Relaxed crystal structures

Ga3Sb2As (Cmc21), relaxed in r2SCAN+rVV10:
{"group": "Cmc2_1", "cell": {"a": 4.198, "b": 21.818, "c": 6.915}, "sites": [["Ga", "4a", 0, 0.7729, 0.0278], ["As", "4a", 0, 0.7745, 0.3923], ["Ga", "4a", 0, 0.8813, 0.5021], ["Sb", "4a", 0, 0.885, 0.883], ["Ga", "4a", 0, 0.4445, 1.005], ["Sb", "4a", 0, 0.4416, 0.3825]]}

InGa2AlSb4 (Pmn21), relaxed in r2SCAN+rVV10:
{"group": "Pmn2_1", "cell": {"a": 4.376, "b": 15.238, "c": 7.221}, "sites": [["In", "2a", 0, 0.0446, 0.99], ["Sb", "2a", 0, 0.0533, 0.3753], ["Ga", "2a", 0, 0.2174, 0.4885], ["Sb", "2a", 0, 0.2183, 0.8568], ["Ga", "2a", 0, 0.7033, 0.4864], ["Sb", "2a", 0, 0.7048, 0.8572], ["Al", "2a", 0, 0.5407, -0.0138], ["Sb", "2a", 0, 0.54, 0.3589]]}

GaAlSb2 (Pmc21), relaxed in r2SCAN+rVV10:
{"group": "Pmc2_1", "cell": {"a": 4.32, "b": 14.97, "c": 7.129}, "sites": [["Ga", "2b", 0.5, 0.0825, 0.5], ["Sb", "2b", 0.5, 0.0832, 0.8734], ["Ga", "2a", 0, 0.1654, 0.0007], ["Sb", "2a", 0, 0.1653, 0.3735], ["Al", "2a", 0, 0.3324, 0.5004], ["Sb", "2a", 0, 0.3317, 0.8746], ["Al", "2b", 0.5, 0.4158, 0.0007], ["Sb", "2b", 0.5, 0.4168, 0.3745]]}
